Relaxed surfaces of FeSiB (Cmcm)

Miller indices refer to the conventional cell with roughly a = 3.0 Å, b = 12.8 Å, c = 3.0 Å. A slab's termination, or an adsorbate's site, needn't be the most stable one. Unless it was free, the lattice is the bulk crystal's, which may come from another functional.

A (150) slab with N added as an adsorbate (16 B, 16 Fe, 1 N and 16 Si atoms, net moment 16.4 μB), relaxed in RPBE with the first 24 atoms held:
49
Lattice="6.1373 0 0 0 9.891 0 0 0 20.4925" pbc="T T F"
Si 0.767 3.825 5.717
Si 3.836 3.825 5.717
Si 2.301 6.026 5.914
Si 5.37 6.026 5.914
B 0.767 0.198 5.965
B 3.836 0.198 5.965
B 2.301 9.459 6.001
B 5.37 9.459 6.001
Fe 2.301 1.73 6.258
Fe 5.37 1.73 6.258
Fe 0.767 7.974 6.481
Fe 3.836 7.974 6.481
Si 2.301 3.549 7.804
Si 5.37 3.549 7.804
B 2.301 7.198 7.787
B 5.37 7.198 7.787
Si 0.767 1.44 7.979
Si 3.836 1.44 7.979
Fe 0.767 5.497 8.017
Fe 3.836 5.497 8.017
Fe 2.301 9.402 8.3
Fe 5.37 9.402 8.3
B 0.767 7.724 8.504
B 3.836 7.724 8.504
B 2.288 4.881 9.488
B 5.383 4.881 9.488
Fe 0.767 3.205 9.708
Fe 3.836 3.198 9.671
Fe 2.36 7.09 9.95
Fe 5.312 7.09 9.95
Si 2.305 1.273 10.024
Si 5.367 1.273 10.024
B 3.836 5.415 10.146
Si 0.767 9.044 10.183
Si 3.836 9.077 10.173
B 0.767 5.378 10.269
Fe 2.43 4.621 11.505
Fe 5.242 4.621 11.505
Fe 0.767 1.074 11.75
Fe 3.836 1.014 11.79
B 2.275 2.535 11.995
B 5.396 2.535 11.995
B 3.836 3.129 11.978
B 0.767 3.289 11.984
Si 3.836 6.532 12.039
Si 2.159 8.48 12.247
Si 5.512 8.48 12.247
Si 0.767 5.862 12.447
N 0.767 7.559 13.015

A (150) slab (16 B, 16 Fe and 16 Si atoms, net moment 15 μB), relaxed in RPBE with the first 24 atoms held:
48
Lattice="6.1373 0 0 0 9.891 0 0 0 20.4925" pbc="T T F"
Si 0.767 3.825 5.717
Si 3.836 3.825 5.717
Si 2.301 6.026 5.914
Si 5.37 6.026 5.914
B 0.767 0.198 5.965
B 3.836 0.198 5.965
B 2.301 9.459 6.001
B 5.37 9.459 6.001
Fe 2.301 1.73 6.258
Fe 5.37 1.73 6.258
Fe 0.767 7.974 6.481
Fe 3.836 7.974 6.481
Si 2.301 3.549 7.804
Si 5.37 3.549 7.804
B 2.301 7.198 7.787
B 5.37 7.198 7.787
Si 0.767 1.44 7.979
Si 3.836 1.44 7.979
Fe 0.767 5.497 8.017
Fe 3.836 5.497 8.017
Fe 2.301 9.402 8.3
Fe 5.37 9.402 8.3
B 0.767 7.724 8.504
B 3.836 7.724 8.504
B 2.296 4.881 9.471
B 5.376 4.881 9.471
Fe 0.767 3.208 9.68
Fe 3.836 3.197 9.662
Si 2.302 1.29 10.009
Si 5.369 1.29 10.009
Fe 2.281 7.087 9.991
Fe 5.391 7.087 9.991
B 3.836 5.444 10.139
B 0.767 5.368 10.233
Si 0.767 9.073 10.192
Si 3.836 9.06 10.204
Fe 2.43 4.677 11.478
Fe 5.242 4.677 11.478
Fe 0.767 1.087 11.737
Fe 3.836 1.076 11.751
B 2.276 2.591 11.999
B 5.396 2.591 11.999
B 3.836 3.192 11.958
B 0.767 3.298 11.986
Si 3.836 6.533 12.099
Si 0.767 6.294 12.2
Si 2.263 8.63 12.243
Si 5.409 8.63 12.243
